Relaxed structures: amorphous Ti80Sr13Zr7 oxide

A learned potential made each cell by melting and quenching, and DFT then relaxed it at 0 K.

A cell of the glass, with its volume free (O65Sr5Ti28Zr2), relaxed in r2SCAN+rVV10:
100
Lattice="10.5481 0 0 0 10.5481 0 0 0 10.5481" pbc="T T T"
O 7.276 7.328 0.055
O 9.443 9.237 0.205
Ti 9.895 0.621 0.412
Ti 4.447 1.609 0.378
O 9.361 2.514 0.44
O 5.745 5.644 0.53
O 8.726 5.036 0.627
O 2.933 5.382 0.591
O 3.665 10.487 0.703
O 1.072 1.381 0.755
O 6.051 1.553 1.088
O 0.841 4.091 1.324
Ti 4.481 4.493 1.341
O 3.479 2.764 1.568
Ti 7.354 5.775 1.632
O 6.914 9.568 1.622
O 4.749 7.886 1.652
Ti 9.553 3.744 1.771
Ti 3.036 8.783 1.835
O 2.045 7.245 2.045
Sr 10.214 7.891 1.984
O 9.192 0.39 2.166
Ti 1.738 2.356 2.158
O 1.416 9.719 2.193
O 6.136 4.254 2.271
Ti 7.037 0.654 2.366
Ti 1.878 5.44 2.386
O 7.78 7.115 2.648
O 7.906 2.343 2.761
O 3.748 5.336 2.928
O 10.524 2.547 3.055
O 8.463 4.704 3.183
O 0.283 5.837 3.334
O 2.161 1.306 3.602
O 2.093 3.811 3.647
O 3.373 9.177 3.659
Ti 9.295 1.359 3.822
Sr 5.946 8.215 3.843
O 5.978 0.564 3.869
Ti 1.703 10.034 3.989
Zr 6.8 3.737 4.129
O 0.168 8.784 4.233
O 8.293 10.305 4.362
O 4.804 3.212 4.542
O 5.735 5.559 4.663
Ti 3.781 4.608 4.753
Zr 9.482 5.671 4.823
O 0.171 0.8 4.938
Ti 1.27 2.667 5.048
O 7.951 2.184 5.149
O 10.15 3.681 5.28
O 2.661 6.682 5.334
O 8.568 7.461 5.292
Ti 9.334 9.08 5.293
Ti 6.722 0.744 5.584
O 7.791 4.668 5.856
O 1.972 9.539 5.944
O 2.156 4.068 5.957
O 2.398 1.445 6.143
O 5.082 7.587 6.209
O 6.861 9.608 6.288
Ti 3.175 8.167 6.353
O 5.357 1.431 6.49
Ti 6.043 5.696 6.536
O 0.062 6.019 6.572
O 4.216 5.118 6.676
Ti 9.065 3.05 6.75
Ti 1.817 5.741 6.769
O 9.958 9.772 6.948
Ti 0.992 0.378 7.072
O 0.221 2.126 7.059
Ti 3.775 1.356 7.42
O 8.017 1.502 7.458
O 4.276 9.466 7.521
Ti 6.086 8.562 7.582
O 6.902 6.887 7.652
O 2.319 7.429 7.76
O 6.094 4.373 7.996
O 3.372 2.904 8.129
Ti 8.77 0.086 8.311
O 9.156 3.949 8.256
O 2.336 0.227 8.41
Ti 4.361 4.498 8.54
O 2.101 5.056 8.538
O 7.897 9.004 8.528
Sr 9.064 6.458 8.784
O 10.398 0.593 9.045
O 4.36 6.307 9.138
O 4.706 0.948 9.184
Sr 0.861 3.079 9.325
Ti 3.753 9.802 9.374
O 5.592 8.945 9.54
Sr 7.261 2.937 9.682
Ti 2.234 6.559 9.706
O 8.022 0.546 10.021
O 0.577 6.786 10.125
O 4.788 3.467 10.18
O 3.115 8.259 10.264
Ti 5.195 7.324 10.52
Ti 7.637 9.145 10.5

A cell of the glass, with its volume free (O66Sr4Ti28Zr3), relaxed in r2SCAN+rVV10:
101
Lattice="10.6318 0 0 0 10.6318 0 0 0 10.6318" pbc="T T T"
O 8.49 8.258 0.046
O 5.885 7.762 0.106
O 0.562 8.437 0.239
O 3.837 1.264 0.408
Ti 2.027 7.211 0.446
O 5.877 3.583 0.741
O 1.283 5.662 0.749
Zr 5.398 5.703 0.691
Sr 8.128 1.271 0.75
O 1.172 2.947 1.11
O 3.764 6.911 1.23
O 4.399 9.552 1.24
O 7.289 6.058 1.349
Ti 1.145 10.003 1.317
Ti 7.34 7.917 1.386
Sr 9.643 5.354 1.803
O 10.202 10.275 2.037
Ti 4.263 0.6 2.147
O 5.914 1.255 2.15
O 8.661 3.11 2.134
O 2.11 8.551 2.112
O 7.565 9.78 2.144
O 2.084 0.635 2.492
Ti 5.535 3.122 2.465
Ti 1.84 2.547 2.639
Ti 4.001 8.224 2.56
O 4.855 4.946 2.663
O 3.834 2.394 2.826
O 5.848 7.775 2.926
O 8.532 7.691 3.034
Ti 8.929 9.581 3.21
O 2.24 4.249 3.444
O 4.13 9.983 3.734
O 0.344 2.618 3.82
Ti 8.744 2.764 3.812
O 6.73 3.059 3.916
O 8.906 0.835 3.95
O 0.58 6.134 3.963
O 3.345 7.104 4.02
Ti 3.696 5.123 4.118
O 9.363 4.504 4.297
Ti 7.021 7.735 4.426
Ti 1.58 7.277 4.795
O 0.457 8.862 4.802
Ti 0.773 4.268 4.902
Sr 1.423 0.463 5.03
O 8.221 9.285 5.02
O 4.617 3.979 5.118
O 7.094 6.134 5.223
O 6.318 0.613 5.313
Ti 4.762 10.092 5.448
O 5.783 8.555 5.531
Ti 5.746 2.527 5.552
O 2.343 5.477 5.636
Ti 8.225 0.48 5.698
O 4.091 1.463 5.85
O 8.188 2.418 5.805
O 1.724 2.948 5.929
Ti 8.856 5.43 5.869
O 9.366 7.106 6.029
O 3.267 9.445 6.345
O 9.997 0.069 6.524
O 10.546 4.773 6.467
Ti 10.252 8.667 6.55
O 1.286 7.485 6.704
Ti 2.932 2.358 7.127
O 6.087 3.18 7.191
O 3.814 7.084 7.359
O 1.971 0.75 7.48
Ti 2.667 5.663 7.501
O 7.608 0.753 7.553
O 8.27 4.766 7.567
Sr 6.288 6.78 7.569
O 3.633 4.146 7.71
Ti 7.953 2.781 7.777
Ti 2.597 8.537 7.842
O 8.691 8.695 7.891
O 9.767 2.575 8.126
O 0.617 9.203 8.209
O 6.011 9.023 8.363
Zr 0.164 0.86 8.49
O 4.238 1.735 8.509
Ti 10.079 4.811 8.59
O 1.327 4.945 8.64
Ti 7.611 10.011 8.696
O 9.931 6.635 8.993
O 1.783 2.447 9.119
O 3.472 9.691 9.201
Zr 5.242 3.368 9.287
O 2.416 7.213 9.302
O 7.195 2.636 9.395
O 5.674 5.322 9.359
Ti 9.894 8.327 9.498
Ti 2.952 0.898 9.577
O 9.274 10.564 9.56
Ti 5.207 9.33 10.015
O 10.048 4.182 10.188
O 6.532 10.513 10.226
O 1.247 0.305 10.331
Ti 1.752 4.03 10.298
O 3.512 4.231 10.476

A cell of the glass, with its volume free (O65Sr5Ti28Zr2), relaxed in r2SCAN+rVV10:
100
Lattice="10.6848 0 0 0 10.6848 0 0 0 10.6848" pbc="T T T"
O 3.831 7.677 0.143
Ti 7.71 7.821 0.111
Ti 0.878 2.378 0.252
O 4.297 1.988 0.395
O 10.182 0.991 0.502
O 8.468 9.529 0.628
O 6.82 4.646 0.679
O 0.047 3.796 0.765
O 9.086 7.113 1.126
Ti 10.496 8.235 1.095
O 7.503 1.068 1.156
O 6.342 7.577 1.31
O 3.659 10.24 1.26
Ti 5.116 4.438 1.547
O 1.144 7.131 1.627
Ti 4.515 8.594 1.634
Ti 9.227 0.226 1.782
Zr 5.485 0.926 1.846
O 1.688 1.84 1.867
O 3.112 4.283 1.956
Sr 8.569 3.642 2.158
O 10.489 9.601 2.283
O 5.767 3.001 2.422
O 5.755 9.74 2.638
O 5.229 5.727 2.833
O 3.432 8.044 2.888
Ti 2.589 2.917 3.035
Ti 6.87 6.888 3.212
O 9.187 1.228 3.267
O 3.912 1.478 3.344
Ti 1.828 6.986 3.406
O 8.112 5.765 3.517
Sr 2.103 10.346 3.539
O 7.723 8.46 3.749
O 6.524 1.114 3.85
O 0.438 5.652 4.025
O 1.049 8.267 4.148
Ti 6.78 9.985 4.33
O 1.246 3.014 4.351
Ti 5.268 2.386 4.472
O 3.83 3.66 4.469
O 9.159 3.416 4.669
Ti 4.598 5.32 4.707
O 2.975 6.23 4.767
O 6.289 4.002 4.902
O 5.956 6.702 4.938
O 0.338 0.412 5.113
Ti 9.514 1.173 5.133
Ti 0.181 4.312 5.138
Sr 9.616 7.559 5.051
O 5.397 9.63 5.282
O 8.286 10.444 5.706
Ti 7.85 4.123 5.847
O 5.02 1.721 6.131
O 3.002 10.482 6.093
O 9.486 5.287 6.344
O 1.524 4.558 6.569
O 4.408 5.434 6.583
O 1.199 7.366 6.593
O 10.004 2.217 6.708
Ti 2.512 6.039 6.677
O 7.151 8.126 6.669
O 7.528 2.588 6.824
Ti 5.884 6.819 6.817
Ti 4.409 9.906 6.843
Sr 1.752 1.726 6.916
O 4.345 7.992 7.016
O 7.15 5.391 7.236
O 9.461 8.136 7.538
Ti 7.892 9.509 7.511
Ti 5.973 1.817 7.717
O 6.279 10.62 7.669
O 0.833 9.938 7.889
Ti 0.467 8.04 8.103
Ti 9.189 5.733 8.221
Ti 9.079 2.223 8.297
O 5.426 3.498 8.417
O 9.008 0.14 8.642
O 4.111 1.4 8.584
O 2.647 6.587 8.561
O 8.796 4.023 8.831
O 5.561 6.693 8.82
O 3.766 9.546 8.812
O 0.036 6.287 8.93
Ti 4.013 7.671 9.024
O 0.084 1.941 9.053
O 7.314 1.821 9.242
O 7.344 8.971 9.277
Zr 6.477 4.951 9.414
Ti 0.192 10.648 9.374
O 8.008 6.429 9.52
Ti 3.965 3.031 9.652
O 2.197 3.274 9.718
Ti 7.384 0.124 10.127
Ti 3.667 0.175 10.108
O 1.89 0.501 10.084
O 0.235 8.818 10.052
O 4.508 4.719 10.392
O 5.663 10.544 10.568
Sr 1.846 5.513 10.663

A cell of the glass, with its volume free (O65Sr5Ti28Zr2), relaxed in r2SCAN+rVV10:
100
Lattice="10.8137 0 0 0 10.8137 0 0 0 10.8137" pbc="T T T"
O 7.716 9.499 0.109
Sr 2.273 1.447 0.168
Ti 4.167 5.151 0.177
O 4.276 7.166 0.202
Ti 6.891 0.352 0.333
Ti 6.979 3.613 0.497
Sr 6.956 7.266 0.64
O 10.506 9.93 0.688
Zr 10.4 4.056 0.849
O 5.323 10.397 0.918
O 2.689 5.783 1.348
Ti 2.397 7.653 1.265
O 2.389 9.692 1.276
O 1.501 3.343 1.474
O 4.484 3.933 1.597
O 8.895 5.468 1.748
O 8.056 0.706 1.788
O 0.748 7.846 2.195
Ti 0.674 9.879 2.187
Ti 4.05 10.205 2.217
O 0.587 0.964 2.311
O 3.331 1.069 2.417
O 7.039 3.641 2.392
O 8.461 8.049 2.483
O 3.842 8.166 2.538
O 9.601 3.002 2.563
O 5.684 6.159 2.604
Ti 9.743 6.915 2.612
Ti 1.982 4.569 2.66
O 0.377 5.281 2.669
Ti 9.459 1.171 2.884
Ti 5.416 4.371 3.111
Ti 8.594 4.409 3.524
O 10.1 9.965 3.605
Ti 2.057 1.477 3.784
O 3.603 5.413 3.836
Ti 4.548 7.057 3.804
O 4.971 10.122 3.819
O 1.893 10.108 3.928
O 2.088 3.351 4.17
O 9.085 6.114 4.201
Sr 7.509 9.678 4.209
O 8.609 1.31 4.454
O 4.825 3.3 4.547
O 7.023 4.759 4.563
O 6.101 7.526 4.77
O 0.413 1.198 4.93
O 3.212 1.212 5.112
O 9.33 3.701 5.164
O 3.331 7.92 5.17
Ti 0.298 10.043 5.207
Zr 3.587 10.086 5.337
Ti 7.44 6.47 5.413
Ti 3.398 4.101 5.46
O 0.369 8.116 5.664
O 8.49 7.956 5.808
Ti 9.96 2.215 5.883
Sr 6.753 2.464 5.857
O 1.986 5.443 6.03
Ti 1.95 7.226 6.143
O 4.708 5.384 6.211
O 7.056 0.018 6.339
O 9.842 10.199 6.543
O 1.827 10.061 6.563
O 4.647 10.264 6.978
O 3.261 3.244 7.136
Ti 9.689 8.212 7.123
O 7.163 6.047 7.176
O 8.809 1.754 7.337
O 0.28 2.688 7.273
Ti 5.558 5.386 7.73
Ti 8.078 10.768 7.718
O 2.362 7.698 7.84
O 10.397 6.637 7.908
O 5.848 3.566 8.004
Sr 1.393 4.53 8.273
O 8.449 8.964 8.319
Ti 1.684 9.766 8.357
Ti 4.253 2.843 8.635
Ti 4.961 10.247 8.689
Ti 10.445 1.707 8.759
O 0.099 8.941 8.821
O 1.106 0.589 8.894
O 4.086 5.836 8.872
O 5.333 8.375 8.862
O 6.633 0.152 9.075
O 4.094 1.161 9.086
Ti 3.739 7.671 9.315
O 3.222 9.622 9.384
O 9.223 0.432 9.459
Ti 0.088 7.065 9.669
O 3.348 3.696 9.988
O 0.205 2.759 10.058
Ti 9.343 9.481 10.158
O 1.84 7.609 10.338
O 0.337 5.407 10.352
O 6.03 5.076 10.591
O 9.464 7.555 10.58
O 8.617 3.571 10.707
O 6.242 2.071 10.811

A cell of the glass, with its volume free (O66Sr4Ti28Zr3), relaxed in r2SCAN+rVV10:
101
Lattice="10.5227 0 0 0 10.5227 0 0 0 10.5227" pbc="T T T"
O 0.092 9.728 0.026
O 4.967 0.616 0.285
Ti 6.678 10.078 0.339
O 2.067 1.478 0.375
O 4.386 2.903 0.425
O 9.258 4.251 0.499
Ti 3.768 4.6 0.545
O 7.586 1.213 0.561
Ti 0.226 3.418 0.647
Ti 9.504 8.185 0.598
O 0.883 7.592 0.689
O 6.825 3.545 0.84
O 1.997 4.353 0.9
O 3.931 6.537 0.966
Zr 7.637 5.498 1.067
Ti 3.634 1.34 1.533
O 10.004 2.096 1.653
Ti 8.214 2.487 1.863
O 9.287 6.774 2.003
O 8.986 9.433 1.956
O 3.275 10.199 2.024
O 6.337 9.644 2.106
Sr 0.721 0.13 2.204
Zr 0.743 6.593 2.403
O 4.083 4.424 2.53
O 6.401 6.487 2.51
O 0.402 4.488 2.651
Ti 4.449 6.457 2.846
O 4.926 1.392 2.926
O 2.349 2.199 2.899
O 8.141 4.108 2.898
Ti 2.259 3.963 3.03
O 7.867 1.371 3.343
Ti 7.897 9.919 3.331
Ti 4.812 10.117 3.338
O 2.514 6.091 3.446
O 4.169 8.175 3.374
O 1.063 8.442 3.411
O 8.216 8.197 4.137
Sr 5.783 3.317 4.253
Ti 6.95 6.847 4.343
O 10.227 2.487 4.44
Zr 9.577 4.383 4.396
O 5.128 5.811 4.51
O 0.186 6.289 4.527
O 6.244 9.951 4.529
O 9.587 10.293 4.457
Ti 2.583 8.718 4.653
O 3.396 10.295 4.69
O 1.865 4.053 4.868
Ti 10.183 8.533 4.894
O 7.853 5.54 5.099
Ti 8.92 1.52 5.395
Ti 1.963 5.823 5.37
Sr 1.93 1.61 5.631
O 7.906 3.068 5.556
O 3.217 7.308 5.706
O 6.082 7.671 5.776
O 1.169 9.187 5.755
O 4.213 2.56 6.047
O 7.814 0.347 6.374
Ti 4.815 6.352 6.406
O 9.494 7.769 6.367
Ti 6.524 9.506 6.437
O 9.696 4.65 6.578
O 5.784 4.713 6.734
O 3.286 5.108 6.782
O 10.11 1.792 6.898
O 1.101 6.273 6.943
Ti 7.611 4.478 6.961
O 4.907 9.869 7.151
Ti 4.144 3.333 7.573
Ti 9.833 6.571 7.666
O 7.383 8.653 7.787
O 2.049 3.194 7.942
O 7.962 6.086 7.865
Ti 10.07 3.358 7.968
O 5.079 7.019 8.111
O 8.322 3.367 8.301
Ti 2.032 5.346 8.351
Sr 9.109 0.003 8.5
O 3.682 1.403 8.523
O 1.306 10.485 8.469
O 5.704 3.066 8.616
O 10.405 7.977 8.728
O 0.296 5.004 8.896
Ti 4.63 10.357 8.869
O 6.434 0.507 9.043
Ti 1.864 1.549 9.114
O 2.376 7.01 9.132
Ti 7.096 7.436 9.181
O 3.696 4.899 9.271
O 0.115 2.396 9.535
Ti 1.344 8.793 9.526
O 3.29 9.124 9.599
Ti 4.201 7.33 9.729
O 5.605 8.671 9.944
Ti 6.022 2.244 10.145
O 8.59 6.728 10.185
O 8.022 9.007 10.16
O 6.169 6.152 10.266
